Relaxed point defects in MgBeZnTe3 (P31)

Each is one defect in a periodic cell, named by the atoms that it adds and removes. Nearby atoms may have rearranged, and its site needn't be the most stable one. Unless it was free, the lattice is the bulk crystal's, which may come from another functional.

Li in place of one Be atom (Be62LiMg63Te189Zn63, charge -1), relaxed in r2SCAN+rVV10:
378
Lattice="14.8288 12.8421 0 -3.7072 19.2632 0 0 0 31.3781" pbc="T T T"
Mg -1.271 12.146 0.005
Mg 6.101 12.092 0.007
Mg 2.453 18.512 0.007
Mg 6.131 24.946 0.008
Zn 6.172 7.939 0.097
Zn -1.29 8.007 0.07
Be 2.527 9.957 0.099
Be 9.946 9.959 0.099
Zn 9.877 14.312 0.069
Zn 2.467 14.373 0.096
Be -1.175 16.414 0.101
Be 6.262 16.385 0.098
Zn -1.203 20.821 0.064
Zn 6.169 20.801 0.097
Be 2.539 22.815 0.102
Be 9.946 22.822 0.098
Zn 9.877 27.217 0.097
Li 13.687 16.403 0.185
Te 2.644 9.879 2.595
Te 10.058 9.885 2.595
Te -1.063 16.317 2.596
Te 6.359 16.303 2.592
Te 2.646 22.729 2.598
Te 10.06 22.728 2.593
Te -1.284 8.085 2.726
Te 6.135 8.073 2.738
Te 2.431 14.495 2.735
Te 9.86 14.489 2.724
Te -1.27 20.928 2.722
Te 6.141 20.917 2.736
Te 9.848 27.336 2.737
Te 2.289 5.607 2.766
Te 6.012 12.043 2.767
Te 13.423 12.047 2.762
Te -1.398 12.053 2.763
Te 13.777 16.29 2.822
Te 2.313 18.465 2.764
Te 9.731 18.459 2.755
Te 6.014 24.887 2.766
Mg 4.947 5.679 3.534
Mg 1.262 12.099 3.534
Mg 8.683 12.116 3.533
Be 8.633 16.443 3.549
Mg -2.452 18.547 3.525
Mg 4.974 18.52 3.534
Mg 8.677 24.944 3.538
Be 1.207 3.597 3.643
Zn 1.199 7.861 3.561
Zn 8.624 7.877 3.57
Be 4.907 10.03 3.558
Zn -2.492 14.304 3.57
Zn 4.923 14.297 3.568
Zn 12.335 14.29 3.637
Be 1.204 16.454 3.555
Mg 12.395 18.523 3.566
Zn 1.2 20.716 3.564
Zn 8.636 20.7 3.56
Be 4.91 22.872 3.558
Be 12.329 22.875 3.555
Be 8.622 29.3 3.555
Te 4.893 10.115 6.027
Te 1.194 16.541 6.023
Te 8.616 16.538 6.023
Te 4.903 22.961 6.027
Te 12.315 22.968 6.024
Te 8.604 29.382 6.027
Te 1.234 3.701 6.095
Te 1.086 7.717 6.205
Te 8.508 7.721 6.207
Te -2.62 14.146 6.207
Te 4.8 14.139 6.205
Te 1.096 20.563 6.208
Te 8.506 20.565 6.201
Te 5.108 5.582 6.318
Te 1.391 12 6.313
Te 8.803 11.992 6.317
Te 12.192 14.113 6.263
Te -2.315 18.429 6.31
Te 5.106 18.418 6.312
Te 8.807 24.843 6.317
Te 12.512 18.438 6.359
Be 0.052 5.637 7.029
Zn -0.084 9.916 7.046
Zn 7.325 9.918 7.044
Be 11.158 12.041 7.036
Be 3.754 12.058 7.003
Zn 3.625 16.34 7.045
Be 0.048 18.482 7.004
Be 7.471 18.477 6.999
Zn 7.332 22.761 7.048
Be 3.76 24.902 7.004
Be 11.171 24.902 7.003
Zn 11.037 29.192 7.045
Mg -0.004 1.439 7.092
Zn 3.651 3.501 7.087
Mg 3.703 7.852 7.084
Mg 0.002 14.28 7.081
Mg 7.424 14.278 7.079
Zn 11.045 16.344 7.055
Mg 3.713 20.695 7.08
Mg 11.122 20.712 7.097
Mg 7.42 27.122 7.084
Te 0.176 5.591 9.519
Te 3.879 12.012 9.495
Te 11.29 12 9.522
Te 0.175 18.432 9.498
Te 7.59 18.431 9.494
Te 3.882 24.853 9.496
Te 11.297 24.856 9.496
Te 3.517 3.467 9.728
Te -0.204 9.891 9.694
Te 7.208 9.887 9.692
Te 3.506 16.312 9.692
Te 10.915 16.309 9.706
Te 7.21 22.731 9.694
Te 10.915 29.154 9.694
Te 3.69 8.065 9.843
Te -0.016 14.488 9.839
Te 7.397 14.484 9.837
Te 3.691 20.906 9.837
Te 7.397 27.325 9.841
Te -0.016 1.643 9.854
Te 11.1 20.916 9.854
Mg 4.989 5.694 10.467
Mg 1.275 12.11 10.457
Mg 8.683 12.106 10.463
Mg -2.43 18.529 10.46
Mg 4.986 18.531 10.455
Mg 12.392 18.533 10.457
Mg 8.691 24.949 10.455
Be 1.225 3.636 10.577
Zn 1.153 7.801 10.564
Zn 8.567 7.798 10.556
Be 4.927 10.059 10.562
Zn -2.554 14.222 10.554
Zn 4.861 14.219 10.553
Zn 12.273 14.218 10.563
Be 1.223 16.48 10.563
Be 8.634 16.479 10.566
Zn 1.159 20.633 10.567
Zn 8.564 20.64 10.56
Be 4.928 22.9 10.564
Be 12.344 22.906 10.567
Be 8.635 29.315 10.574
Te 1.233 3.767 13.068
Te 4.941 10.189 13.054
Te 1.237 16.608 13.054
Te 8.647 16.608 13.057
Te 4.942 23.032 13.055
Te 12.358 23.033 13.059
Te 8.648 29.449 13.063
Te 5.096 5.607 13.225
Te 1.06 7.702 13.2
Te 8.473 7.701 13.194
Te 1.39 12.028 13.216
Te 8.801 12.025 13.22
Te -2.649 14.123 13.193
Te 4.768 14.122 13.191
Te 12.178 14.122 13.203
Te -2.314 18.446 13.219
Te 5.096 18.448 13.215
Te 12.509 18.45 13.219
Te 1.062 20.538 13.203
Te 8.47 20.542 13.198
Te 8.805 24.868 13.215
Mg 0.007 1.454 14.002
Zn 3.694 3.532 14.037
Be -0.024 5.66 14.021
Mg 3.716 7.881 14.004
Zn -0.012 9.957 14.036
Zn 7.399 9.954 14.034
Be 3.686 12.081 14.016
Be 11.097 12.079 14.019
Mg 0.008 14.3 14.001
Mg 7.423 14.299 14.003
Zn 3.697 16.375 14.032
Zn 11.107 16.378 14.037
Be -0.019 18.496 14.02
Be 7.391 18.498 14.018
Mg 3.718 20.721 14.001
Mg 11.128 20.722 14.001
Zn 7.401 22.798 14.035
Be 3.686 24.923 14.017
Be 11.1 24.923 14.016
Mg 7.422 27.139 14.003
Zn 11.109 29.218 14.035
Te -0.091 5.608 16.484
Te 3.616 12.031 16.48
Te 11.028 12.028 16.482
Te -0.09 18.449 16.482
Te 7.327 18.449 16.482
Te 3.618 24.872 16.48
Te 11.029 24.872 16.48
Te 3.894 3.499 16.667
Te 0.185 9.923 16.667
Te 7.599 9.921 16.664
Te 3.895 16.344 16.661
Te 11.306 16.341 16.667
Te 7.598 22.763 16.666
Te 11.305 29.185 16.666
Te 0.029 1.623 16.772
Te 3.737 8.047 16.774
Te 0.029 14.467 16.771
Te 7.443 14.466 16.773
Te 3.739 20.888 16.77
Te 11.152 20.89 16.772
Te 7.442 27.307 16.774
Mg 2.464 5.701 17.548
Zn -1.136 7.808 17.516
Zn 6.279 7.808 17.514
Be 2.511 10.069 17.463
Be 9.924 10.066 17.465
Mg -1.246 12.124 17.548
Mg 6.169 12.122 17.548
Mg 13.582 12.123 17.548
Zn 2.572 14.231 17.513
Zn 9.985 14.227 17.518
Be -1.197 16.487 17.462
Be 6.22 16.489 17.464
Be 13.633 16.487 17.465
Mg 2.465 18.545 17.545
Zn -1.137 20.648 17.514
Zn 6.278 20.648 17.515
Be 2.514 22.91 17.463
Be 9.925 22.91 17.463
Mg 6.169 24.965 17.549
Zn 9.984 27.07 17.515
Mg 9.88 18.545 17.552
Te 2.487 10.2 19.949
Te -1.222 16.614 19.946
Te 13.608 16.616 19.949
Te 2.493 23.037 19.95
Te 9.898 10.196 19.951
Te 6.194 16.617 19.951
Te 9.901 23.036 19.951
Te -1.041 20.56 20.15
Te -1.04 7.721 20.152
Te 6.373 7.719 20.151
Te 2.664 14.145 20.153
Te 10.081 14.141 20.156
Te 6.371 20.563 20.153
Te 10.078 26.982 20.153
Te 2.3 5.585 20.297
Te -1.41 12.009 20.298
Te 6.003 12.005 20.297
Te 13.419 12.005 20.297
Te 2.298 18.426 20.293
Te 9.712 18.429 20.301
Te 6.004 24.853 20.299
Mg 0.001 1.473 20.92
Mg 3.708 7.898 20.914
Mg 0.001 14.317 20.923
Mg 7.415 14.315 20.918
Mg 3.707 20.734 20.923
Mg 11.125 20.737 20.923
Mg 7.415 27.161 20.925
Zn 3.8 3.52 21.017
Be -0.053 5.656 21.022
Zn 0.089 9.945 21.021
Zn 7.501 9.942 21.026
Be 3.654 12.081 21.022
Be 11.069 12.076 21.022
Zn 3.797 16.365 21.024
Zn 11.211 16.365 21.028
Be -0.052 18.494 21.014
Be 7.361 18.499 21.022
Zn 7.501 22.787 21.021
Be 3.655 24.921 21.025
Be 11.068 24.919 21.023
Zn 11.21 29.204 21.021
Te -0.177 5.602 23.505
Te 3.535 12.027 23.508
Te 10.952 12.023 23.506
Te -0.164 18.436 23.496
Te 7.243 18.444 23.508
Te 3.536 24.87 23.514
Te 10.949 24.865 23.51
Te 3.928 3.478 23.643
Te 0.217 9.9 23.648
Te 11.343 29.157 23.649
Te 0.014 1.605 23.668
Te 3.723 8.039 23.664
Te 7.633 9.901 23.657
Te 0.01 14.446 23.677
Te 7.413 14.447 23.668
Te 3.921 16.323 23.654
Te 11.34 16.316 23.653
Te 3.714 20.868 23.676
Te 11.129 20.868 23.674
Te 7.626 22.742 23.652
Te 7.425 27.289 23.679
Mg 2.444 5.701 24.435
Zn -1.202 7.846 24.5
Zn 6.21 7.85 24.504
Be 2.526 9.993 24.475
Be 9.945 9.992 24.479
Mg -1.265 12.111 24.459
Mg 6.146 12.113 24.465
Mg 13.57 12.11 24.453
Zn 2.504 14.269 24.497
Zn 9.91 14.266 24.489
Be -1.178 16.412 24.477
Be 6.233 16.412 24.477
Be 13.652 16.409 24.493
Mg 2.44 18.534 24.466
Mg 9.857 18.529 24.467
Zn -1.193 20.676 24.477
Zn 6.21 20.684 24.498
Be 2.527 22.835 24.477
Be 9.938 22.831 24.475
Mg 6.148 24.956 24.468
Zn 9.921 27.109 24.5
Te 2.601 9.956 26.936
Te 10.022 9.96 26.941
Te -1.102 16.387 26.939
Te 6.311 16.375 26.938
Te 13.742 16.367 26.944
Te 2.608 22.804 26.939
Te 10.016 22.796 26.935
Te -1.274 8.042 27.118
Te 6.141 8.035 27.131
Te 2.433 14.455 27.125
Te 9.839 14.453 27.103
Te -1.243 20.861 27.085
Te 6.146 20.879 27.124
Te 9.851 27.292 27.125
Te 2.297 5.656 27.185
Te 13.421 12.037 27.204
Te -1.419 12.064 27.221
Te 5.989 12.054 27.229
Te 2.296 18.468 27.229
Te 9.701 18.465 27.224
Te 5.996 24.899 27.232
Be 1.214 3.559 27.888
Be 4.852 9.983 27.923
Be 1.15 16.403 27.923
Be 8.565 16.397 27.926
Be 4.86 22.826 27.922
Be 12.272 22.835 27.915
Be 8.572 29.246 27.923
Mg 4.941 5.697 28.021
Zn 1.214 7.949 27.979
Zn 8.636 7.957 27.973
Mg 1.244 12.117 28.009
Mg 8.66 12.124 28.012
Zn 12.334 14.346 27.965
Zn -2.484 14.381 27.97
Zn 4.928 14.374 27.97
Mg 4.96 18.54 28.011
Mg 12.376 18.536 28.026
Mg -2.462 18.556 28.022
Zn 1.232 20.792 27.97
Zn 8.644 20.781 27.975
Mg 8.662 24.957 28.015
Te 1.18 3.474 30.31
Te 4.74 9.885 30.409
Te 1.045 16.323 30.412
Te 8.47 16.308 30.415
Te 4.751 22.749 30.409
Te 12.154 22.825 30.399
Te 8.454 29.15 30.409
Te 1.232 8.081 30.618
Te 8.663 8.066 30.613
Te 12.304 14.409 30.556
Te -2.459 14.524 30.61
Te 4.956 14.502 30.611
Te 1.304 20.896 30.609
Te 8.648 20.94 30.61
Te 12.486 18.599 30.734
Te 5.128 5.622 30.771
Te 1.433 12.042 30.761
Te 8.783 11.997 30.763
Te -2.282 18.48 30.772
Te 5.151 18.457 30.762
Te 8.829 24.89 30.768
Mg 2.407 5.666 31.375
Mg 13.527 12.118 31.372
Mg 9.846 18.548 31.363

Li in place of one Be atom (Be62LiMg63Te189Zn63, atomic moments summing to 0.7 μB), relaxed in r2SCAN+rVV10:
378
Lattice="14.8288 12.8421 0 -3.7072 19.2632 0 0 0 31.3781" pbc="T T T"
Mg 2.404 5.67 0.003
Mg -1.268 12.15 0.009
Mg 6.111 12.107 0.01
Mg 13.555 12.133 0.012
Mg 2.455 18.518 0.009
Mg 6.133 24.962 0.009
Zn -1.281 8.011 0.084
Zn 6.173 7.953 0.106
Be 2.531 9.967 0.109
Be 9.957 9.98 0.113
Zn 2.472 14.378 0.101
Zn 9.876 14.353 0.091
Be -1.162 16.416 0.107
Be 6.26 16.398 0.106
Zn -1.187 20.828 0.075
Zn 6.163 20.812 0.102
Be 2.539 22.827 0.108
Be 9.947 22.836 0.106
Zn 9.884 27.231 0.104
Li 13.7 16.432 0.209
Te 2.639 9.879 2.598
Te 10.056 9.889 2.601
Te -1.063 16.315 2.596
Te 6.356 16.306 2.596
Te 2.642 22.732 2.599
Te 10.054 22.733 2.595
Te -1.287 8.083 2.728
Te 6.133 8.072 2.74
Te 2.43 14.497 2.734
Te 9.857 14.492 2.734
Te -1.269 20.927 2.726
Te 6.138 20.92 2.736
Te 9.847 27.341 2.739
Te 2.278 5.603 2.767
Te 6.007 12.043 2.764
Te -1.401 12.051 2.762
Te 13.423 12.051 2.773
Te 13.766 16.285 2.826
Te 2.311 18.466 2.763
Te 9.728 18.462 2.757
Te 6.01 24.89 2.763
Mg 4.94 5.678 3.543
Mg 1.259 12.101 3.544
Mg 8.673 12.112 3.549
Mg -2.448 18.541 3.54
Mg 4.97 18.524 3.544
Mg 8.671 24.948 3.548
Zn 1.195 7.859 3.575
Zn 8.621 7.874 3.578
Be 4.903 10.027 3.565
Zn -2.493 14.302 3.578
Zn 4.919 14.298 3.576
Be 8.625 16.446 3.561
Be 1.203 16.455 3.56
Mg 12.385 18.521 3.587
Zn 1.203 20.715 3.574
Zn 8.629 20.704 3.57
Be 4.906 22.875 3.563
Be 12.321 22.876 3.562
Be 8.617 29.298 3.566
Be 1.198 3.587 3.654
Zn 12.326 14.285 3.663
Te 4.892 10.116 6.028
Te 1.195 16.541 6.024
Te 8.614 16.54 6.029
Te 4.902 22.963 6.026
Te 12.314 22.968 6.025
Te 8.604 29.382 6.033
Te 1.233 3.699 6.098
Te 1.084 7.716 6.21
Te 8.505 7.722 6.208
Te -2.62 14.146 6.209
Te 4.798 14.141 6.206
Te 1.095 20.564 6.211
Te 8.504 20.567 6.205
Te 5.104 5.583 6.319
Te 1.389 12 6.315
Te 8.801 11.995 6.323
Te 12.19 14.114 6.275
Te -2.315 18.428 6.316
Te 5.104 18.42 6.315
Te 8.806 24.845 6.319
Te 12.51 18.438 6.367
Be 0.051 5.635 7.038
Be 11.155 12.037 7.047
Be 3.752 12.058 7.008
Be 0.049 18.48 7.01
Be 7.467 18.479 7.007
Be 3.758 24.902 7.008
Be 11.169 24.903 7.01
Mg -0.001 1.437 7.108
Zn 3.651 3.5 7.095
Mg 3.702 7.853 7.094
Zn -0.086 9.919 7.054
Zn 7.321 9.918 7.053
Mg 0.002 14.281 7.089
Mg 7.419 14.28 7.091
Zn 3.624 16.342 7.052
Zn 11.038 16.345 7.071
Mg 3.713 20.697 7.086
Mg 11.119 20.714 7.109
Zn 7.329 22.764 7.055
Mg 7.417 27.121 7.093
Zn 11.036 29.19 7.057
Te 0.176 5.591 9.523
Te 3.877 12.013 9.497
Te 11.287 12 9.527
Te 0.174 18.433 9.5
Te 7.589 18.434 9.497
Te 3.88 24.855 9.497
Te 11.296 24.857 9.498
Te 3.517 3.468 9.73
Te -0.204 9.891 9.698
Te 7.207 9.888 9.695
Te 3.506 16.313 9.694
Te 10.915 16.309 9.713
Te 7.209 22.732 9.696
Te 10.914 29.154 9.7
Te 3.689 8.066 9.847
Te -0.017 14.489 9.842
Te 7.397 14.487 9.843
Te 3.69 20.907 9.839
Te 7.396 27.325 9.844
Te -0.017 1.642 9.861
Te 11.1 20.916 9.859
Mg 4.988 5.695 10.474
Mg 1.274 12.111 10.464
Mg 8.681 12.108 10.473
Mg -2.429 18.528 10.47
Mg 4.985 18.533 10.462
Mg 12.394 18.534 10.468
Mg 8.691 24.949 10.463
Be 1.226 3.637 10.583
Zn 1.154 7.803 10.572
Zn 8.566 7.799 10.562
Be 4.926 10.061 10.566
Zn -2.554 14.222 10.561
Zn 4.86 14.22 10.558
Zn 12.271 14.217 10.574
Be 1.223 16.482 10.566
Be 8.632 16.482 10.572
Zn 1.159 20.634 10.572
Zn 8.563 20.641 10.567
Be 4.926 22.902 10.566
Be 12.343 22.907 10.571
Be 8.633 29.314 10.579
Te 1.234 3.768 13.072
Te 4.941 10.189 13.056
Te 1.237 16.608 13.056
Te 8.646 16.608 13.06
Te 4.941 23.032 13.056
Te 12.357 23.034 13.061
Te 8.648 29.447 13.065
Te 5.096 5.607 13.228
Te 1.059 7.704 13.205
Te 8.473 7.702 13.197
Te 1.389 12.029 13.22
Te 8.799 12.025 13.227
Te -2.648 14.124 13.196
Te 4.768 14.122 13.193
Te 12.176 14.121 13.21
Te -2.317 18.446 13.225
Te 5.096 18.449 13.218
Te 12.508 18.45 13.226
Te 1.061 20.538 13.205
Te 8.469 20.542 13.201
Te 8.804 24.868 13.219
Mg 0.007 1.455 14.007
Zn 3.695 3.532 14.04
Be -0.024 5.661 14.025
Mg 3.716 7.881 14.009
Zn -0.013 9.958 14.039
Zn 7.398 9.953 14.038
Be 3.685 12.081 14.017
Be 11.096 12.076 14.023
Mg 0.008 14.301 14.005
Mg 7.422 14.299 14.008
Zn 3.697 16.375 14.033
Zn 11.106 16.377 14.042
Be -0.02 18.496 14.021
Be 7.39 18.498 14.021
Mg 3.718 20.722 14.004
Mg 11.128 20.723 14.005
Zn 7.4 22.797 14.037
Be 3.686 24.922 14.019
Be 11.099 24.924 14.018
Mg 7.421 27.138 14.008
Zn 11.108 29.217 14.038
Te -0.091 5.607 16.487
Te 3.615 12.031 16.482
Te 11.027 12.027 16.486
Te -0.09 18.449 16.483
Te 7.326 18.45 16.484
Te 3.618 24.872 16.482
Te 11.029 24.872 16.481
Te 3.894 3.499 16.67
Te 0.184 9.923 16.669
Te 7.598 9.921 16.668
Te 3.895 16.344 16.663
Te 11.305 16.341 16.673
Te 7.598 22.764 16.668
Te 11.304 29.185 16.669
Te 0.028 1.622 16.777
Te 3.737 8.047 16.779
Te 0.03 14.466 16.776
Te 7.443 14.466 16.779
Te 3.739 20.89 16.773
Te 11.151 20.89 16.776
Te 7.442 27.307 16.778
Mg 2.464 5.701 17.548
Zn -1.136 7.808 17.515
Zn 6.278 7.807 17.514
Be 2.511 10.069 17.465
Be 9.924 10.066 17.466
Mg -1.247 12.123 17.548
Mg 6.169 12.122 17.549
Mg 13.582 12.122 17.549
Zn 2.573 14.231 17.513
Zn 9.985 14.227 17.517
Be -1.197 16.487 17.461
Be 6.22 16.489 17.465
Be 13.633 16.487 17.465
Mg 2.465 18.545 17.544
Zn -1.138 20.648 17.512
Zn 6.278 20.649 17.514
Be 2.514 22.91 17.464
Be 9.925 22.911 17.465
Zn 9.983 27.07 17.514
Mg 9.879 18.546 17.552
Mg 6.169 24.965 17.551
Te -1.222 16.615 19.947
Te 2.488 10.2 19.953
Te 9.898 10.197 19.954
Te 6.195 16.618 19.954
Te 13.608 16.618 19.951
Te 2.492 23.04 19.952
Te 9.9 23.039 19.954
Te -1.04 20.56 20.15
Te -1.04 7.721 20.154
Te 6.373 7.72 20.154
Te 2.664 14.145 20.155
Te 10.081 14.141 20.158
Te 6.371 20.564 20.155
Te 10.077 26.982 20.155
Te 2.299 5.586 20.3
Te -1.411 12.01 20.301
Te 6.003 12.004 20.302
Te 13.419 12.005 20.301
Te 2.298 18.426 20.295
Te 9.711 18.431 20.304
Te 6.004 24.854 20.303
Mg 0.003 1.474 20.91
Mg 3.709 7.898 20.912
Mg 0.001 14.318 20.917
Mg 7.415 14.315 20.913
Mg 3.707 20.736 20.918
Mg 11.124 20.739 20.917
Mg 7.415 27.162 20.923
Zn 3.798 3.521 21.011
Be -0.052 5.657 21.02
Zn 0.088 9.945 21.016
Zn 7.501 9.942 21.024
Be 3.654 12.081 21.022
Be 11.069 12.077 21.021
Zn 3.796 16.366 21.02
Zn 11.21 16.366 21.02
Be -0.05 18.494 21.011
Be 7.361 18.501 21.022
Zn 7.499 22.787 21.019
Be 3.655 24.922 21.025
Be 11.068 24.92 21.023
Zn 11.21 29.203 21.015
Te -0.179 5.604 23.507
Te 3.535 12.025 23.512
Te 10.95 12.025 23.508
Te -0.163 18.433 23.495
Te 7.238 18.447 23.51
Te 3.537 24.871 23.517
Te 10.947 24.867 23.514
Te 3.929 3.477 23.641
Te 0.219 9.902 23.648
Te 11.346 29.154 23.647
Te 0.016 1.608 23.663
Te 3.724 8.038 23.667
Te 7.634 9.902 23.659
Te 0.012 14.444 23.675
Te 7.41 14.448 23.668
Te 3.922 16.323 23.654
Te 11.34 16.319 23.651
Te 3.713 20.871 23.675
Te 11.127 20.872 23.673
Te 7.625 22.744 23.654
Te 7.425 27.292 23.681
Mg 2.444 5.698 24.428
Mg 13.572 12.109 24.435
Zn -1.204 7.851 24.49
Zn 6.212 7.851 24.5
Be 2.526 9.991 24.475
Be 9.945 9.993 24.479
Mg -1.266 12.111 24.454
Mg 6.147 12.112 24.462
Zn 2.506 14.269 24.493
Zn 9.907 14.27 24.476
Be -1.175 16.409 24.472
Be 6.231 16.413 24.476
Be 13.651 16.408 24.484
Mg 2.441 18.535 24.458
Mg 9.852 18.532 24.454
Zn -1.19 20.676 24.463
Zn 6.207 20.689 24.495
Be 2.527 22.836 24.475
Be 9.936 22.833 24.474
Mg 6.149 24.958 24.463
Zn 9.92 27.112 24.497
Te 2.602 9.956 26.939
Te 10.024 9.964 26.943
Te -1.098 16.385 26.937
Te 6.31 16.379 26.939
Te 13.742 16.37 26.94
Te 2.608 22.808 26.938
Te 10.016 22.801 26.936
Te -1.274 8.047 27.114
Te 6.141 8.039 27.131
Te 2.435 14.456 27.123
Te 9.837 14.46 27.097
Te -1.24 20.862 27.079
Te 6.143 20.887 27.125
Te 9.852 27.302 27.128
Te 2.292 5.654 27.186
Te 13.424 12.041 27.198
Te -1.42 12.063 27.224
Te 5.986 12.057 27.233
Te 2.296 18.469 27.226
Te 9.693 18.472 27.218
Te 5.994 24.905 27.234
Be 1.214 3.547 27.885
Be 4.851 9.982 27.926
Zn 12.332 14.347 27.942
Be 1.153 16.403 27.922
Be 8.563 16.402 27.925
Be 4.857 22.832 27.924
Be 12.268 22.834 27.917
Be 8.57 29.251 27.927
Mg 4.941 5.697 28.017
Zn 1.212 7.949 27.973
Zn 8.635 7.961 27.971
Mg 1.244 12.12 28.007
Mg 8.658 12.127 28.006
Zn -2.483 14.382 27.968
Zn 4.926 14.379 27.969
Mg 4.959 18.546 28.008
Mg 12.365 18.541 28.006
Mg -2.455 18.554 28.012
Zn 1.236 20.793 27.965
Zn 8.637 20.791 27.972
Mg 8.66 24.964 28.01
Te 1.173 3.462 30.31
Te 4.743 9.893 30.414
Te 1.051 16.324 30.411
Te 8.468 16.324 30.416
Te 4.748 22.763 30.412
Te 12.154 22.818 30.403
Te 8.46 29.17 30.415
Te 12.304 14.413 30.541
Te 1.233 8.084 30.615
Te 8.664 8.09 30.612
Te -2.457 14.531 30.609
Te 4.96 14.511 30.61
Te 1.309 20.904 30.606
Te 8.64 20.961 30.609
Te 12.478 18.6 30.719
Te 5.126 5.632 30.771
Te 1.435 12.046 30.761
Te 8.804 12.022 30.761
Te -2.267 18.485 30.767
Te 5.151 18.466 30.76
Te 8.832 24.906 30.765
Mg 9.839 18.573 31.371
